Relaxed surfaces of CdCaPb2Te2O12 (P-3)

Miller indices refer to the conventional cell with roughly a = 5.4 Å, c = 9.7 Å. A slab's termination, or an adsorbate's site, needn't be the most stable one. Unless it was free, the lattice is the bulk crystal's, which may come from another functional.

A (0001) slab (4 Ca, 4 Cd, 48 O, 8 Pb and 8 Te atoms), relaxed in r2SCAN+rVV10:
72
Lattice="5.4186 0 0 0 9.3853 0 0 0 34.1216" pbc="T T F"
Ca 0.108 0.247 8.126
O 1.386 2.657 8.746
O 1.879 6.627 8.723
O 4.754 4.579 8.786
O 4.395 7.82 8.798
O 2.15 9.315 8.82
O 4.303 1.887 8.863
Pb 0.103 6.237 9.842
Te 5.354 3.157 9.88
Te 2.78 7.834 9.882
Pb 2.626 1.628 10.187
O 0.867 4.481 10.949
O 0.659 1.7 11.039
O 3.638 6.485 10.957
O 1.157 7.804 10.97
O 3.513 9.233 11.034
O 3.804 3.191 11.07
Cd 2.721 4.803 12.267
Cd 0.004 9.296 12.323
O 4.306 1.573 13.525
O 1.9 2.919 13.494
O 4.671 4.871 13.509
O 1.59 6.339 13.544
O 1.953 0.149 13.552
O 4.558 7.606 13.567
Pb 0.01 3.124 14.523
Te 2.716 1.569 14.632
Te 5.415 6.251 14.652
Pb 2.703 7.825 14.661
O 3.44 0.16 15.748
O 1.117 1.667 15.708
O 3.596 2.916 15.694
O 0.744 4.82 15.7
O 3.817 6.298 15.738
O 0.838 7.602 15.751
Ca 0.006 0.048 17.069
Ca 2.704 4.645 17.053
O 4.532 1.777 18.428
O 1.592 3.025 18.413
O 4.688 4.532 18.374
O 1.871 6.476 18.37
O 4.311 7.78 18.383
O 1.965 9.258 18.422
Te 5.412 3.123 19.49
Pb 0.006 6.253 19.461
Te 2.713 7.827 19.469
Pb 2.7 1.568 19.598
O 0.81 1.774 20.628
O 3.822 3.12 20.597
O 0.756 4.544 20.569
O 3.57 6.472 20.555
O 1.12 7.739 20.577
O 3.457 9.207 20.612
Cd 2.705 4.782 21.799
Cd 5.407 9.275 21.855
O 4.324 1.502 23.052
O 2.05 2.993 23.082
O 4.615 4.845 23.087
O 1.843 0.211 23.173
O 1.553 6.274 23.151
O 4.49 7.593 23.165
Pb 0.084 3.065 23.935
Te 2.774 1.535 24.242
Te 5.348 6.244 24.24
Pb 2.607 7.841 24.279
O 3.374 0.113 25.335
O 3.825 2.806 25.258
O 0.559 4.763 25.302
O 3.733 6.258 25.323
O 1.323 2.036 25.376
O 0.83 7.451 25.399
Ca 2.601 4.446 25.996

A (01-12) slab (4 Ca, 4 Cd, 48 O, 8 Pb and 8 Te atoms), relaxed in r2SCAN+rVV10:
72
Lattice="5.4186 0 0 0 13.3904 0 0 0 27.7133" pbc="T T F"
O 1.164 7.079 7.529
O 3.664 0.565 7.723
O 4.591 10.871 7.763
O 1.948 4.487 7.942
O 3.482 7.891 8.306
Te 2.567 6.132 8.43
Pb 5.289 12.653 8.39
O 1.02 1.215 8.513
Ca 0.04 3.35 8.864
O 4.312 5.498 8.902
Cd 2.841 10.17 8.853
O 1.881 12.221 9.095
Pb 5.364 7.461 9.211
Te 2.666 0.611 9.334
O 3.356 2.415 9.663
O 0.836 9.36 9.791
O 1.782 6.438 10.098
O 4.213 13.186 10.207
O 3.877 10.367 10.86
O 0.83 3.713 11.029
O 1.859 0.793 11.116
O 4.68 7.779 11.243
Te 0.047 9.524 11.57
Pb 2.679 2.714 11.679
O 0.87 11.265 11.79
O 3.79 4.6 11.938
Cd 5.403 0.014 12.159
Ca 2.717 6.706 12.239
O 1.624 8.798 12.399
O 4.567 2.141 12.566
Te 5.39 3.888 12.745
Pb 2.745 10.658 12.679
O 0.695 5.664 13.018
O 3.495 12.613 13.186
O 4.583 9.652 13.286
O 1.572 3.077 13.498
O 1.137 0.213 14.215
O 3.545 7.028 14.427
O 4.633 4.066 14.527
O 2.014 11.016 14.695
Pb 5.383 6.022 15.034
Te 2.738 12.792 14.968
O 3.561 1.149 15.148
O 1.085 7.881 15.314
Ca 5.411 9.974 15.475
Cd 2.725 3.275 15.554
O 4.338 12.079 15.775
O 1.839 5.415 15.924
Pb 0.03 0.575 16.035
Te 2.662 7.156 16.144
O 3.448 8.9 16.47
O 0.85 2.496 16.597
O 1.879 12.966 16.684
O 4.251 6.312 16.853
O 3.915 3.494 17.506
O 0.928 10.242 17.615
O 1.873 7.319 17.923
O 4.772 0.874 18.05
Te 0.044 2.678 18.38
Pb 2.764 9.218 18.502
O 0.828 4.459 18.618
O 3.816 11.181 18.811
Ca 2.669 13.329 18.849
Cd 5.287 6.509 18.861
O 1.689 2.074 19.2
Pb 2.839 4.026 19.323
Te 0.143 10.548 19.283
O 4.646 8.789 19.408
O 0.762 12.193 19.771
O 4.464 2.724 19.99
O 3.537 5.809 19.951
O 1.545 9.6 20.185

A (10-12) slab (4 Ca, 4 Cd, 48 O, 8 Pb and 8 Te atoms), relaxed in r2SCAN+rVV10:
72
Lattice="5.4186 0 0 0 13.3904 0 0 0 27.5457" pbc="T T F"
O 4.253 3.205 7.545
O 1.726 9.535 7.56
O 0.729 12.611 7.698
O 3.515 5.82 7.913
Pb 0.069 10.803 8.203
O 1.906 2.458 8.283
Te 2.851 4.187 8.405
O 4.346 8.878 8.353
Ca 2.572 0.04 8.693
Cd 5.346 6.896 8.842
O 1.108 4.861 8.861
O 3.475 11.275 8.941
Te 2.691 9.511 9.188
Pb 0.06 2.928 9.254
O 1.976 7.711 9.533
O 4.652 0.97 9.74
O 1.15 10.325 10.046
O 3.604 3.868 10.095
O 1.583 13.318 10.795
O 4.579 6.433 10.93
O 3.52 9.319 10.949
O 0.781 2.519 11.25
Te 5.403 0.757 11.503
Pb 2.713 7.391 11.524
O 4.559 12.418 11.699
O 1.603 5.528 11.858
Ca -0.001 10.197 12.061
Cd 2.701 3.514 12.195
O 3.821 1.495 12.342
O 0.856 8.004 12.46
Pb 2.703 13.045 12.635
Te 0.007 6.279 12.662
O 4.672 4.51 12.923
O 1.971 11.059 13.102
O 0.843 0.598 13.238
O 3.829 7.115 13.368
O 4.299 10.033 14.177
O 1.866 3.159 14.308
O 0.738 6.089 14.443
O 3.456 12.638 14.622
Pb 0.006 4.102 14.911
Te 2.703 10.869 14.884
O 1.853 9.144 15.086
O 4.307 2.262 15.204
Cd 0.009 0.243 15.351
Ca 2.71 6.95 15.485
O 1.106 11.619 15.688
O 3.569 4.73 15.846
Te 2.725 3 16.043
Pb 5.415 9.757 16.021
O 1.929 1.238 16.296
O 4.608 7.829 16.596
O 3.549 10.714 16.616
O 1.126 3.83 16.751
O 1.56 6.823 17.499
O 4.524 13.279 17.451
O 3.476 2.787 17.806
O 0.733 9.436 18.012
Pb 2.649 0.829 18.291
Te 0.019 7.636 18.357
O 4.653 5.872 18.605
Cd 2.782 10.251 18.703
O 1.601 12.286 18.684
Ca 0.138 3.717 18.852
Te 5.277 12.96 19.14
O 3.782 8.27 19.192
O 0.803 1.299 19.263
Pb 2.64 6.345 19.343
O 4.613 11.327 19.633
O 1.98 4.536 19.847
O 3.875 0.552 20.001
O 0.984 7.613 19.986

A (0001) slab (6 Ca, 6 Cd, 72 O, 12 Pb and 12 Te atoms), relaxed in r2SCAN+rVV10 with the first 38 atoms held:
108
Lattice="5.4186 0 0 0 9.3853 0 0 0 43.6724" pbc="T T F"
Ca 0 0 17.061
Ca 2.709 4.693 17.061
O 4.556 1.783 18.396
O 1.597 3.054 18.396
O 4.685 4.549 18.396
O 1.846 6.475 18.396
O 4.306 7.747 18.396
O 1.975 9.241 18.396
Pb 2.709 1.564 19.526
Te 0 3.128 19.48
Pb 0 6.257 19.526
Te 2.709 7.821 19.48
O 0.832 1.766 20.584
O 3.823 3.089 20.584
O 0.764 4.53 20.584
O 3.541 6.459 20.584
O 1.114 7.782 20.584
O 3.473 9.222 20.584
Cd 0 0 21.836
Cd 2.709 4.693 21.836
O 1.946 0.163 23.088
O 4.305 1.603 23.088
O 1.878 2.926 23.088
O 4.655 4.856 23.088
O 1.595 6.296 23.088
O 4.587 7.619 23.088
Pb 0 3.128 24.146
Pb 2.709 7.821 24.146
Te 2.709 1.564 24.193
Te 0 6.257 24.193
O 3.443 0.144 25.276
O 1.113 1.639 25.276
O 3.572 2.91 25.276
O 0.734 4.837 25.276
O 3.822 6.331 25.276
O 0.863 7.603 25.276
Ca 0 0 26.612
Ca 2.709 4.693 26.612
Ca 0.107 0.244 8.128
O 1.385 2.657 8.741
O 1.874 6.629 8.721
O 4.752 4.581 8.785
O 4.392 7.818 8.797
O 2.152 9.316 8.815
O 4.303 1.887 8.86
Pb 0.101 6.237 9.844
Te 5.354 3.158 9.877
Te 2.777 7.834 9.88
Pb 2.625 1.628 10.182
O 0.866 4.481 10.947
O 0.66 1.701 11.036
O 3.633 6.482 10.955
O 1.154 7.809 10.968
O 3.512 9.233 11.032
O 3.804 3.189 11.067
Cd 2.721 4.792 12.266
Cd 0.002 9.308 12.321
O 1.953 0.155 13.545
O 4.3 1.583 13.532
O 1.887 2.92 13.505
O 4.671 4.865 13.514
O 1.594 6.331 13.534
O 4.569 7.605 13.553
Pb 0.003 3.122 14.548
Te 2.709 1.572 14.638
Te 0.001 6.249 14.644
Pb 2.708 7.828 14.634
O 3.44 0.156 15.741
O 1.11 1.649 15.715
O 3.579 2.924 15.704
O 0.743 4.825 15.705
O 3.822 6.315 15.729
O 0.852 7.596 15.739
O 4.688 4.537 27.931
O 1.857 6.482 27.934
O 4.306 7.763 27.943
O 4.548 1.769 27.969
O 1.599 3.043 27.958
O 1.966 9.253 27.968
Te 0 3.12 29.034
Pb 0.001 6.25 29.038
Te 2.708 7.829 29.029
Pb 2.706 1.571 29.125
O 3.828 3.11 30.141
O 0.756 4.537 30.127
O 3.559 6.473 30.119
O 1.116 7.747 30.138
O 0.822 1.773 30.167
O 3.457 9.213 30.159
Cd 2.707 4.77 31.352
Cd 5.407 9.286 31.407
O 4.324 1.504 32.605
O 2.05 2.991 32.637
O 4.616 4.845 32.641
O 1.844 0.212 32.726
O 1.556 6.269 32.705
O 4.495 7.596 32.718
Pb 0.084 3.065 33.49
Te 2.774 1.535 33.796
Te 5.351 6.244 33.793
Pb 2.609 7.841 33.828
O 3.825 2.806 34.812
O 3.376 0.112 34.887
O 1.324 2.035 34.931
O 0.557 4.762 34.857
O 3.736 6.26 34.875
O 0.835 7.449 34.952
Ca 2.602 4.449 35.544
